Relaxed point defects in MgSnP2 (Pna21)

Each is one defect in a periodic cell, named by the atoms that it adds and removes. Nearby atoms may have rearranged, and its site needn't be the most stable one. Unless it was free, the lattice is the bulk crystal's, which may come from another functional.

One interstitial Sn atom (Mg12P24Sn13, charge +2), relaxed in r2SCAN:
49
Lattice="-7.1162 0 6.7596 0 -8.3329 6.7596 7.1162 8.3329 6.7596" pbc="T T T"
P 0.387 1.02 2.443
Sn -0.587 -1.081 3.377
P -0.635 -5.214 5.866
P -0.539 -1.047 5.903
P -4.186 1.043 5.94
P 2.953 1.07 5.881
P -0.61 3.127 5.931
P 3.028 5.257 5.879
Mg 0.637 -3.172 6.648
Mg -2.936 -1.019 6.74
Sn 0.516 1.044 6.759
Sn 4.063 3.192 6.815
P 0.742 -3.371 9.202
P 0.685 5.376 9.21
P -3.041 -5.195 9.274
P -6.518 -3.112 9.288
P -2.906 -1.081 9.327
P 4.156 -1.044 9.284
P 0.468 0.953 9.307
P -2.935 3.096 9.275
P 4.033 3.131 9.306
P 4.175 7.297 9.301
Sn -0.428 -1.369 9.965
Mg -4.416 1.059 9.969
Mg -0.459 3.363 9.993
Mg -4.174 -7.304 10.145
Sn 3.089 -3.151 10.136
Sn -4.148 -3.142 10.134
Mg 2.9 1.011 10.139
Mg 6.451 3.16 10.091
Mg -0.687 -5.261 10.156
Sn 3.021 5.264 10.151
Sn -1.812 1.058 11.183
P -0.53 -0.992 12.56
P -0.54 7.294 12.624
P -4.08 -3.138 12.651
P 3 1.068 12.672
P -0.619 3.102 12.665
P 3.028 5.213 12.662
Sn -6.593 -7.27 13.455
Sn -2.999 -5.234 13.486
Mg 0.633 -3.128 13.453
Mg -2.952 -1.078 13.526
Mg 4.217 -1.004 13.521
Sn 4.138 3.143 13.518
Mg 0.655 5.248 13.499
Sn 0.684 1.056 13.576
P 0.539 1.08 16.064
Sn -0.582 -0.996 16.884

One interstitial Sn atom (Mg12P24Sn13, charge +3, atomic moments summing to 0.5 μB), loosely relaxed in r2SCAN:
49
Lattice="-7.1162 0 6.7596 0 -8.3329 6.7596 7.1162 8.3329 6.7596" pbc="T T T"
P 0.525 1.069 2.542
Sn -0.542 -1.027 3.422
P -4.323 0.795 5.85
P 2.835 1.248 5.841
P -0.519 -1.001 5.939
P 3.207 5.239 5.887
P -0.616 -5.195 5.955
P -0.718 3.148 5.991
Sn 0.461 -7.291 6.792
Mg 0.627 -3.108 6.782
Mg -2.903 -1.123 6.778
Sn 0.522 1.082 6.827
Sn 4.176 3.126 6.804
P -2.99 3.214 9.149
P 4.231 -1.144 9.235
P -3.045 -5.208 9.304
P 0.56 -3.123 9.336
P -2.939 -1.031 9.329
P 0.57 1.026 9.333
P 4.12 3.114 9.304
P 0.598 5.232 9.292
P 4.199 7.273 9.332
P -6.488 -3.09 9.376
Mg -4.202 -7.333 10.063
Mg -0.663 -5.199 10.141
Sn -4.1 -3.104 10.131
Mg -4.193 1.036 10.072
Mg 2.955 1.042 10.14
Sn 2.894 -3.132 10.179
Sn -0.579 -1.052 10.151
Mg -0.573 3.086 10.217
Mg 6.507 3.169 10.175
Sn 3.069 5.201 10.165
P -4.037 -3.191 12.709
P -0.577 -1.033 12.7
P 2.956 1.026 12.685
P -0.588 3.099 12.725
P 2.999 5.164 12.675
P -0.558 7.259 12.722
Sn -3.202 -5.518 13.321
Mg -3.077 -0.763 13.337
Mg 0.888 -3.051 13.397
Sn 4.115 3.101 13.533
Mg 4.207 -0.965 13.572
Sn 0.589 1.05 13.557
Mg 0.637 5.181 13.583
Sn -1.734 -3.135 14.536
P 0.517 1.07 16.061
Sn -0.489 -0.992 17.001

One interstitial Sn atom (Mg12P24Sn13, charge +1, atomic moments summing to 0.5 μB), relaxed in r2SCAN:
49
Lattice="-7.1162 0 6.7596 0 -8.3329 6.7596 7.1162 8.3329 6.7596" pbc="T T T"
P 0.403 1.015 2.442
Sn -0.582 -1.082 3.359
P -0.665 -5.209 5.86
P -0.546 -1.035 5.881
P 2.951 1.062 5.85
P -0.607 3.139 5.921
P 3.01 5.255 5.854
P -4.175 1.074 5.952
Mg 0.65 -3.162 6.564
Mg -2.938 -1.006 6.723
Sn 0.524 1.049 6.781
Sn 4.051 3.181 6.779
P 0.841 -3.498 9.059
P 0.673 5.38 9.213
P -3.021 -5.164 9.282
P -6.531 -3.132 9.291
P -2.942 -1.05 9.281
P 4.156 -1.017 9.314
P 0.434 0.871 9.332
P -2.884 3.098 9.274
P 4 3.117 9.287
P 4.172 7.296 9.29
Sn -0.446 -1.55 9.968
Mg -4.387 1.079 9.966
Mg -0.415 3.315 9.986
Mg -0.649 -5.252 10.144
Sn 3.102 -3.161 10.103
Sn -4.147 -3.102 10.111
Mg 6.407 3.163 10.102
Sn 3.013 5.262 10.141
Mg -4.127 -7.284 10.17
Mg 2.848 1.01 10.179
Sn -1.749 0.98 11.172
P -4.059 -3.1 12.627
P -0.524 -0.943 12.613
P 2.941 1.089 12.717
P -0.622 3.1 12.665
P 3.013 5.224 12.658
P -0.553 7.303 12.652
Mg 0.614 -3.098 13.443
Sn -6.59 -7.252 13.453
Sn -2.994 -5.195 13.493
Mg 4.182 -0.996 13.505
Sn 4.119 3.149 13.527
Mg 0.637 5.241 13.502
Mg -2.935 -1.049 13.554
Sn 0.63 1.071 13.69
P 0.575 1.11 16.19
Sn -0.579 -0.983 16.911

P in place of one Mg atom (Mg11P25Sn12, charge +3), relaxed in r2SCAN:
48
Lattice="-7.1162 0 6.7596 0 -8.3329 6.7596 7.1162 8.3329 6.7596" pbc="T T T"
P 0.545 0.988 2.597
Sn -0.559 -1.165 3.325
P 2.995 5.23 5.835
P -4.117 1.013 5.923
P 2.954 1.088 5.937
P -0.648 3.052 5.885
P -0.456 -4.984 6.031
P -0.402 -1.301 5.982
P 0.647 -3.147 6.769
Mg -2.931 -1.099 6.823
Sn 0.628 1.031 6.817
Sn 4.123 3.162 6.761
P 0.636 -3.147 9.038
P -6.523 -3.166 9.208
P -3.045 -5.187 9.349
P 4.197 -1.016 9.271
P 0.542 1.018 9.307
P -2.997 3.106 9.296
P 4.089 3.141 9.292
P 0.617 5.227 9.31
P 4.18 7.273 9.338
P -2.997 -1.063 9.365
Mg -4.205 -7.329 10.112
Mg -0.649 -5.258 10.078
Sn -4.216 -3.123 10.116
Sn 3.107 -3.103 10.068
Sn -0.602 -1.036 10.089
Mg 2.957 1.036 10.148
Mg -0.601 3.149 10.133
Mg 6.492 3.146 10.097
Sn 2.991 5.208 10.134
Mg -4.182 1.046 10.174
P -0.513 -1.091 12.606
P -0.564 7.43 12.637
P 3.008 1.111 12.701
P -0.631 3.117 12.664
P 2.99 5.251 12.654
P -4.339 -3.13 12.761
Mg 0.572 5.249 13.405
Mg 0.631 -3.186 13.522
Mg -2.926 -0.961 13.504
Mg 4.173 -1.004 13.516
Sn 0.58 1.071 13.489
Sn -6.445 -7.293 13.605
Sn -3.019 -5.272 13.566
Sn 4.074 3.231 13.592
P 0.535 1.05 16.018
Sn -0.538 -1.029 16.873

P in place of one Mg atom (Mg11P25Sn12, charge +1), loosely relaxed in r2SCAN:
48
Lattice="-7.1162 0 6.7596 0 -8.3329 6.7596 7.1162 8.3329 6.7596" pbc="T T T"
P 0.548 0.977 2.577
Sn -0.552 -1.095 3.462
P 2.97 5.227 5.832
P -4.152 0.982 5.941
P 2.947 1.149 5.943
P -0.347 -0.997 6.038
P -0.514 -5.318 6.069
P 0.614 -3.067 6.668
Sn 0.559 1.264 6.732
Mg -2.857 -1.07 6.782
Sn 4.146 3.187 6.76
P 0.649 -3.092 8.988
P -3.063 -5.21 9.326
P -3.001 -1.064 9.331
P 4.21 -1.02 9.27
P 0.545 1.1 9.257
P -3.001 3.123 9.282
P 4.114 3.151 9.295
P 0.644 5.207 9.277
P -6.551 -3.164 9.366
P 4.197 7.271 9.35
Mg -0.638 -5.21 9.979
Sn -0.58 -1.001 10.003
Mg -4.205 -7.34 10.139
Sn 3.058 -3.092 10.051
Mg 2.946 1.046 10.12
Sn -4.187 -3.132 10.163
Mg -4.18 1.047 10.168
Mg 6.49 3.069 10.226
Mg -0.607 3.168 10.156
Sn 3.008 5.21 10.165
P -0.565 -1.051 12.542
P -0.739 -5.065 12.573
P 2.963 1.04 12.687
P -0.592 3.123 12.693
P 3.084 5.189 12.692
P -0.54 7.157 12.666
P -4.263 -3.084 12.775
Sn -3.078 -5.238 13.537
Mg 0.592 -3.091 13.49
Mg 4.188 -1.044 13.52
Mg -2.952 -0.943 13.487
Sn 0.559 1.029 13.489
Sn -6.533 -7.463 13.573
Sn 4.143 3.086 13.551
Mg 0.687 5.135 13.555
P 0.526 1.005 16.032
Sn -0.534 -1.088 16.905

Mg in place of one P atom (Mg13P23Sn12, charge +1), loosely relaxed in r2SCAN:
48
Lattice="-7.1162 0 6.7596 0 -8.3329 6.7596 7.1162 8.3329 6.7596" pbc="T T T"
Sn -0.382 -0.828 3.551
P -0.708 -5.244 5.823
P 2.768 1.068 5.824
P -4.296 1.046 5.857
P 2.921 5.282 5.926
P -0.663 3.082 5.964
P -0.703 -1.127 6.079
Mg 0.538 -3.232 6.677
Mg -3.13 -1.01 6.777
Sn 0.392 0.961 6.823
Sn 3.896 3.155 6.811
Sn 0.535 -7.129 7.032
P -3.057 -5.222 9.234
P 0.621 -3.322 9.261
P -6.564 -3.045 9.314
P 4.108 -1.09 9.305
P -3.183 2.937 9.324
P 3.969 3.129 9.311
P 0.613 5.376 9.252
P -3.089 -0.995 9.392
P 0.417 0.993 9.352
P 4.305 7.333 9.368
Mg -4.955 0.937 9.872
Sn -0.587 -1.252 9.967
Mg -0.627 3.321 9.969
Mg -4.236 -7.332 10.071
Sn -4.208 -3.178 10.147
Mg 6.414 3.195 10.064
Mg -0.749 -5.271 10.179
Sn 2.993 -3.179 10.173
Mg 2.856 0.986 10.168
Sn 3.007 5.31 10.155
Mg -2.13 1.034 11.171
P -0.729 -0.931 12.522
P -0.845 3.021 12.57
P -4.156 -3.193 12.677
P 2.896 1.043 12.698
P 2.864 5.189 12.672
P -0.546 7.415 12.721
Sn -3.08 -5.317 13.49
Mg 0.482 -3.054 13.459
Mg -3.107 -1.069 13.529
Sn 0.53 1.057 13.506
Sn 4.077 3.149 13.46
Mg 0.459 5.215 13.486
Mg 4.204 -0.991 13.58
P 0.462 1.09 16.005
Sn -0.623 -0.959 16.971

Mg in place of one P atom (Mg13P23Sn12, charge +3), relaxed in r2SCAN:
48
Lattice="-7.1162 0 6.7596 0 -8.3329 6.7596 7.1162 8.3329 6.7596" pbc="T T T"
Sn -0.383 -0.762 3.372
P -0.745 -5.143 5.917
P -0.64 -1.055 5.918
P 2.809 1.073 5.911
P 2.9 5.259 5.944
P -4.219 0.982 5.966
P -0.704 3.096 6.035
Mg 0.574 -3.112 6.727
Mg -3.006 -1.109 6.834
Sn 0.409 0.985 6.835
Sn 3.929 3.175 6.846
P 0.644 5.344 9.249
P -3.099 -5.242 9.265
P 0.606 -3.308 9.291
P -6.546 -3.008 9.277
P 4.038 -1.112 9.29
P 3.988 3.126 9.34
P 4.287 7.342 9.34
P -3.031 -1.007 9.419
P 0.405 0.997 9.361
P -3.199 2.927 9.377
Mg -0.618 3.315 9.984
Mg -4.24 -7.369 10.089
Sn -4.207 -3.163 10.141
Sn -0.546 -1.24 10.052
Mg -4.796 0.899 10.056
Mg 2.838 0.996 10.15
Mg 6.419 3.259 10.06
Sn 2.973 -3.196 10.208
Sn 3.036 5.301 10.162
Mg -0.835 -5.137 10.289
Mg -2.049 1.05 11.248
P -0.721 -0.919 12.592
P -0.822 3.04 12.601
P -0.673 7.28 12.594
P -4.173 -3.2 12.666
P 2.86 1.028 12.684
P 2.914 5.191 12.678
Sn -6.654 -7.239 12.954
Mg 0.478 -3.059 13.475
Mg -3.117 -1.089 13.531
Sn 3.982 3.096 13.505
Mg 0.517 5.186 13.468
Sn -3.1 -5.257 13.572
Mg 4.102 -0.998 13.578
Sn 0.523 1.08 13.557
P 0.44 1.087 16.074
Sn -0.687 -1.031 16.822

Mg in place of one P atom (Mg13P23Sn12, charge +5), relaxed in r2SCAN:
48
Lattice="-7.1162 0 6.7596 0 -8.3329 6.7596 7.1162 8.3329 6.7596" pbc="T T T"
P 0.705 0.928 2.571
Sn -0.543 -1.067 3.412
Mg 0.72 -3.229 5.517
P -0.576 -1.078 5.998
P 2.994 1.018 5.991
P -0.54 3.102 5.968
P 3.122 5.175 5.998
P -0.715 -5.206 6.098
Mg -3.071 -0.752 6.426
Sn 0.609 1.014 6.792
Sn 4.16 3.063 6.883
Mg -1.672 -3.067 7.569
P -2.797 -1.134 9.101
P -2.842 -5.029 9.155
P 0.655 1.068 9.313
P -2.931 3.064 9.307
P 0.691 5.251 9.326
P 4.307 -1.035 9.408
P 4.102 3.123 9.393
P 4.212 7.323 9.414
P -6.43 -3.184 9.552
Mg -4.1 -7.174 10.052
Sn -3.985 -3.081 10.221
Mg -4.083 0.994 10.215
Mg 3.014 0.993 10.224
Mg 6.454 3.027 10.228
Mg -0.484 3.188 10.219
Sn 3.036 5.234 10.196
Mg -0.724 -5.66 10.303
Sn 3.628 -3.165 10.375
Sn -0.777 -0.554 10.378
P -4.245 -7.023 12.593
P -3.981 -3.056 12.725
P -0.565 -1.044 12.745
P 2.862 0.848 12.738
P -0.591 3.13 12.768
P 3.074 5.189 12.756
P -0.442 7.3 12.763
Sn 3.94 2.92 13.39
Sn -2.913 -5.149 13.548
Mg 0.695 -3.148 13.534
Sn -6.532 -7.257 13.589
Mg 4.298 -1.063 13.633
Sn 0.518 1.059 13.617
Mg -2.927 -0.996 13.655
Mg 0.656 5.18 13.679
P 0.604 1.064 16.11
Sn -0.393 -1.034 17.01

Mg in place of one P atom (Mg13P23Sn12, charge -1), loosely relaxed in r2SCAN:
48
Lattice="-7.1162 0 6.7596 0 -8.3329 6.7596 7.1162 8.3329 6.7596" pbc="T T T"
Sn -0.495 -0.652 3.257
Mg 0.424 -2.998 5.249
P -0.687 -5.135 5.911
P -0.671 -0.924 5.92
P -4.129 1.064 5.918
P 3.003 5.186 5.874
P 2.931 1.024 5.988
P -0.572 3.16 6.066
Sn 4.068 3.121 6.797
Mg -3.003 -1.03 6.882
Sn 0.565 1.011 6.874
Mg 1.116 -3.915 7.98
P 0.909 -6.191 9.038
P -3.072 -5.199 9.338
P 3.982 3.076 9.331
P 4.174 7.216 9.315
P -3.147 -0.982 9.424
P 4.305 -1.036 9.407
P 0.495 0.741 9.382
P -2.731 3.164 9.409
P 0.633 5.16 9.446
P -6.608 -3.153 9.482
Sn 2.98 -3.117 10.04
Sn -0.655 -1.492 10.033
Mg -4.125 -7.389 10.133
Mg 6.389 3.001 10.066
Sn -4.189 -3.114 10.154
Mg 2.899 0.916 10.169
Mg -4.162 1.23 10.199
Sn 3.013 5.221 10.212
Mg -0.797 -4.977 10.337
Mg -0.416 2.976 10.267
P -0.56 -1.101 12.634
P 2.92 1.044 12.74
P -4.204 -3.168 12.83
P -0.616 3.098 12.822
P 2.971 5.212 12.753
P -0.501 7.383 12.839
Sn -6.485 -7.115 13.527
Mg 4.151 -1.066 13.543
Mg 0.659 -3.078 13.648
Mg -2.905 -1.035 13.613
Sn 0.521 0.969 13.571
Sn 4.062 3.129 13.566
Sn -2.944 -5.271 13.676
Mg 0.585 5.201 13.652
P 0.607 0.981 16.105
Sn -0.491 -1.078 17.041

Mg in place of one P atom (Mg13P23Sn12, charge -3), loosely relaxed in r2SCAN:
48
Lattice="-7.1162 0 6.7596 0 -8.3329 6.7596 7.1162 8.3329 6.7596" pbc="T T T"
Sn -0.595 -0.715 3.57
Mg 0.666 -3.202 5.289
P -0.702 -5.285 5.599
P -4.11 1.168 5.835
P 2.876 1.006 5.961
P -0.704 3.063 5.975
P 3.063 5.196 6.018
P -0.571 -1.179 6.171
Mg -3.036 -1.012 6.725
Sn 4.064 3.082 6.792
Sn 0.509 1.003 6.903
Mg 0.732 -3.478 8.388
P 1.003 -5.965 8.908
P -3.041 -5.187 9.095
P -3.133 -0.801 9.215
P 4.028 3.072 9.311
P 0.611 5.209 9.346
P 4.33 -1.062 9.417
P 0.561 0.921 9.402
P 4.159 7.258 9.396
P -6.469 -2.92 9.518
P -2.71 3.181 9.566
Mg 6.486 3.162 9.811
Sn -0.692 -1.271 9.878
Mg -4.164 -7.255 10.027
Mg 2.964 0.9 10.124
Sn 2.983 5.201 10.133
Sn 2.951 -3.12 10.154
Mg -4.206 1.265 10.161
Mg -0.987 -5.984 10.306
Sn -3.866 -3.009 10.309
Mg -0.385 3.089 10.337
P -0.658 -1.148 12.535
P 2.899 0.895 12.644
P 2.993 5.129 12.658
P -0.419 7.37 12.84
P -0.573 3.095 12.899
Sn 4.115 2.993 13.387
Sn -6.457 -7.056 13.481
Mg 0.615 -3.155 13.502
P -4.441 -3.104 13.513
Sn 0.514 0.872 13.489
Mg -2.962 -1.062 13.645
Mg 4.249 -1.07 13.614
Mg 0.68 5.222 13.718
Sn -3.063 -5.185 13.835
P 0.575 0.99 16.014
Sn -0.488 -1.046 17.045

Mg in place of one P atom (Mg13P23Sn12, charge +2, atomic moments summing to 0.5 μB), loosely relaxed in r2SCAN:
48
Lattice="-7.1162 0 6.7596 0 -8.3329 6.7596 7.1162 8.3329 6.7596" pbc="T T T"
Sn -0.422 -0.848 3.419
P 2.788 1.069 5.844
P -0.718 -5.235 5.889
P -4.272 1.013 5.923
P 2.9 5.266 5.93
P -0.658 -1.086 5.963
P -0.685 3.096 6
Mg 0.542 -3.192 6.679
Mg -3.061 -1.047 6.785
Sn 0.408 0.979 6.81
Sn 3.917 3.165 6.817
Sn 0.488 -7.237 6.859
P -3.086 -5.232 9.255
P 0.62 -3.298 9.256
P -6.549 -3.052 9.279
P 4.092 -1.093 9.304
P 0.415 1 9.339
P -3.186 2.947 9.348
P 3.985 3.131 9.317
P 0.622 5.378 9.256
P 4.26 7.346 9.342
P -3.049 -1.008 9.39
Mg -4.846 0.921 9.919
Sn -0.558 -1.239 10.006
Mg -0.619 3.325 9.964
Mg -4.262 -7.336 10.108
Sn -4.202 -3.168 10.149
Mg 6.419 3.207 10.093
Mg -0.807 -5.147 10.241
Sn 2.984 -3.174 10.186
Mg 2.85 0.995 10.156
Sn 3.012 5.297 10.156
Mg -2.077 1.048 11.2
P -0.725 -0.925 12.549
P -0.833 3.021 12.569
P -4.163 -3.194 12.676
P 2.875 1.046 12.687
P 2.894 5.191 12.673
P -0.609 7.334 12.68
Sn -3.093 -5.297 13.528
Mg 0.476 -3.05 13.473
Mg -3.109 -1.075 13.533
Sn 0.526 1.065 13.53
Sn 4.042 3.128 13.487
Mg 0.484 5.184 13.455
Mg 4.145 -0.998 13.56
P 0.455 1.101 16.03
Sn -0.639 -0.966 16.928

Mg in place of one P atom (Mg13P23Sn12, charge +4, atomic moments summing to 0.5 μB), relaxed in r2SCAN:
48
Lattice="-7.1162 0 6.7596 0 -8.3329 6.7596 7.1162 8.3329 6.7596" pbc="T T T"
P 0.743 0.949 2.591
Sn -0.548 -1.035 3.421
Mg 0.724 -3.202 5.523
P -0.576 -1.06 6.001
P 2.996 1.033 5.99
P -0.529 3.107 5.997
P 3.095 5.193 5.998
P -0.703 -5.189 6.101
Mg -3.066 -0.768 6.533
Sn 0.625 1.021 6.839
Sn 4.16 3.084 6.861
Mg -1.613 -3.047 7.659
P -2.772 -1.125 9.149
P -2.85 -5.065 9.177
P 0.541 1.058 9.342
P -2.993 3.114 9.303
P 4.27 -0.992 9.38
P 4.103 3.155 9.378
P 0.66 5.226 9.382
P 4.207 7.326 9.393
P -6.44 -3.162 9.548
Mg -4.118 -7.198 10.069
Sn -3.982 -3.067 10.188
Sn -0.445 -1.035 10.214
Mg -3.994 0.963 10.216
Mg 2.933 1.05 10.154
Mg 6.46 3.03 10.214
Mg -0.572 3.173 10.25
Sn 3.024 5.247 10.211
Mg -0.673 -5.598 10.312
Sn 3.469 -3.108 10.335
P -4.233 -7.051 12.61
P -3.972 -3.06 12.699
P -0.538 -1.071 12.705
P 2.871 0.887 12.695
P -0.584 3.139 12.785
P 3.083 5.207 12.763
P -0.453 7.313 12.772
Sn 3.95 2.945 13.403
Sn -2.914 -5.151 13.545
Sn -6.527 -7.247 13.604
Mg 0.675 -3.113 13.595
Mg -2.891 -0.989 13.605
Mg 4.274 -1.043 13.607
Sn 0.511 1.028 13.57
Mg 0.662 5.192 13.676
P 0.589 1.044 16.082
Sn -0.438 -1.037 17.013

Mg in place of one P atom (Mg13P23Sn12, charge -2, atomic moments summing to 0.5 μB), loosely relaxed in r2SCAN:
48
Lattice="-7.1162 0 6.7596 0 -8.3329 6.7596 7.1162 8.3329 6.7596" pbc="T T T"
Sn -0.569 -0.686 3.627
Mg 0.492 -3.267 5.263
P -0.774 -5.368 5.546
P 2.87 1.011 5.939
P -4.102 1.091 5.872
P 3.049 5.209 5.931
P -0.636 3.029 6.011
P -0.567 -1.219 6.26
Sn 4.036 3.094 6.765
Mg -3.039 -1.048 6.851
Sn 0.545 0.97 6.96
Mg 0.826 -3.328 8.259
P 1.014 -5.838 8.826
P -3.036 -5.174 9.224
P 3.97 3.08 9.283
P 4.334 -1.039 9.386
P -3.167 -0.838 9.368
P 0.651 5.228 9.378
P 4.207 7.255 9.407
P -6.542 -2.937 9.505
P 0.556 0.895 9.455
P -2.693 3.189 9.487
Mg 6.421 3.109 9.76
Sn -0.678 -1.303 9.954
Mg -4.145 -7.297 10.072
Sn 2.996 -3.107 10.093
Mg -4.267 1.325 10.143
Mg 2.969 0.906 10.175
Sn 3.014 5.219 10.187
Mg -0.894 -5.893 10.328
Sn -4.04 -3.03 10.274
Mg -0.375 3.098 10.324
P -0.618 -1.161 12.581
P 2.911 0.938 12.707
P 2.989 5.14 12.72
P -0.442 7.371 12.831
P -0.602 3.081 12.89
P -4.313 -3.146 13.106
Sn -6.471 -7.065 13.471
Mg 0.641 -3.163 13.542
Sn 0.522 0.881 13.509
Sn 4.111 3.022 13.479
Mg 4.236 -1.071 13.61
Mg -2.939 -1.039 13.606
Mg 0.633 5.213 13.678
Sn -3.013 -5.239 13.755
P 0.603 1 16.027
Sn -0.48 -1.031 17.035

Sn in place of one P atom (Mg12P23Sn13, charge -1), relaxed in r2SCAN:
48
Lattice="-7.1162 0 6.7596 0 -8.3329 6.7596 7.1162 8.3329 6.7596" pbc="T T T"
P 0.488 1.042 2.508
Sn -0.564 -1.051 3.348
P -0.636 -5.272 5.819
P -0.543 -0.991 5.865
P -4.154 1.083 5.943
P 3.066 5.217 5.948
P 2.946 1.064 5.957
P -0.625 3.102 5.997
Mg 0.653 -3.141 6.388
Mg -2.919 -1.012 6.765
Sn 0.575 1.057 6.829
Sn 4.132 3.131 6.78
Sn 0.501 -3.304 9.105
P -3.121 -5.209 9.235
P -6.479 -3.127 9.35
P 4.235 -1.063 9.342
P -3.024 -0.935 9.303
P 0.558 1.068 9.336
P 4.093 3.119 9.298
P 0.635 5.231 9.282
P 4.167 7.289 9.297
P -2.949 3.122 9.357
Mg -4.191 -7.311 10.149
Sn -4.058 -3.065 10.108
Sn -0.612 -1.03 10.132
Mg 2.953 0.985 10.13
Mg 6.495 3.103 10.059
Sn 3.006 5.217 10.126
Sn 3.014 -3.117 10.169
Mg -4.252 1.102 10.163
Mg -0.566 3.159 10.157
Mg -0.813 -5.385 10.254
P -4.01 -3.114 12.622
P -0.551 -0.99 12.675
P 2.963 1.046 12.682
P -0.59 3.133 12.725
P 3.042 5.211 12.655
P -0.488 7.294 12.677
Sn -6.545 -7.261 13.511
Mg 0.638 -3.102 13.456
Mg 4.224 -1.021 13.507
Sn 0.582 1.05 13.53
Sn 4.135 3.114 13.486
Sn -2.993 -5.202 13.605
Mg -2.92 -1.007 13.559
Mg 0.658 5.199 13.552
P 0.567 1.026 16.049
Sn -0.525 -1.05 16.907

Sn in place of one Mg atom (Mg23P48Sn25, charge +2), relaxed in r2SCAN:
96
Lattice="-7.1162 -8.3329 -6.7596 -7.1162 8.3329 -6.7596 14.2324 0 -6.7596" pbc="T T T"
P 0.553 1.02 -17.735
Sn 2.984 -3.129 -16.91
Sn -0.568 -1.069 -16.893
Mg -4.189 1.013 -16.91
Mg 2.942 1.01 -16.886
P -4.081 -3.129 -14.369
P 2.999 -3.118 -14.385
P -7.647 -1.034 -14.377
P -0.542 -1.036 -14.373
P -4.186 1.064 -14.354
P -0.607 3.116 -14.359
P 3.021 5.204 -14.392
P 2.941 1.052 -14.347
Sn 4.068 -5.178 -13.485
Mg 0.602 -3.142 -13.528
Mg -10.035 -1.045 -13.533
Mg -2.938 -1.019 -13.531
Mg 4.127 -1.038 -13.506
Sn 0.56 1.043 -13.519
Sn -6.56 1.051 -13.526
Sn -2.987 3.116 -13.519
Sn 4.108 3.114 -13.511
Mg 0.631 5.182 -13.509
P 0.537 -7.306 -11.004
P -3.012 -5.206 -10.988
P 4.09 -5.198 -10.978
P -6.496 -3.137 -10.999
P 0.63 -3.119 -10.974
P 7.746 -3.124 -10.968
P -10.052 -1.063 -10.966
P 4.16 -1.05 -10.971
P -2.926 -1.05 -10.962
P -6.569 1.029 -10.994
P 0.531 1.034 -10.998
P 7.674 1.038 -10.976
P -10.124 3.104 -10.98
P -3.013 3.13 -10.999
P 4.097 3.132 -10.994
P 0.631 5.215 -10.964
P 7.733 5.214 -10.992
P 4.181 7.275 -10.974
Mg -7.739 -5.205 -10.212
Mg -0.611 -5.2 -10.162
Sn -4.124 -3.114 -10.207
Sn -7.666 -1.074 -10.21
Mg -4.172 1.035 -10.162
Mg -0.622 3.137 -10.153
Mg 6.47 -5.25 -10.139
Sn 2.991 -3.117 -10.115
Sn 10.189 -3.121 -10.146
Sn -0.543 -1.056 -10.14
Sn 6.516 -1.004 -10.14
Mg 2.92 1.044 -10.146
Mg 10.069 1.028 -10.135
Mg -7.717 3.131 -10.148
Mg 6.487 3.148 -10.147
Sn -4.099 5.215 -10.14
Sn 3.003 5.215 -10.132
Sn -0.555 7.276 -10.141
P -4.164 -7.287 -7.61
P -7.734 -5.215 -7.608
P -0.623 -5.201 -7.601
P -4.089 -3.131 -7.614
P 3.033 -3.129 -7.601
P -7.669 -1.05 -7.622
P -0.535 -1.048 -7.616
P 6.61 -1.047 -7.629
P 2.941 1.044 -7.592
P -4.169 1.059 -7.604
P 10.086 1.066 -7.589
P -7.75 3.071 -7.596
P -0.624 3.103 -7.598
P 6.491 3.102 -7.595
P -4.102 5.203 -7.614
P -7.654 7.326 -7.617
Sn -6.486 -3.141 -6.765
Mg 0.639 -3.132 -6.759
Mg -2.913 -0.978 -6.756
Mg 4.2 -1.028 -6.773
Mg 11.301 -1.027 -6.761
Sn 0.563 1.043 -6.767
Sn 7.693 1.054 -6.765
Sn -2.993 3.129 -6.761
Sn 4.116 3.111 -6.763
Mg -6.502 5.186 -6.788
Mg 0.631 5.187 -6.812
Sn -6.503 -7.314 -6.721
Sn -2.976 -5.266 -6.731
Sn -6.512 1.065 -6.728
P 0.636 -3.12 -4.204
P 4.192 -1.057 -4.221
P -2.92 -1.044 -4.216
P 0.545 1.026 -4.24
P -3.024 3.126 -4.235
Sn -0.537 -1.056 -3.383
Mg 2.944 1.015 -3.415
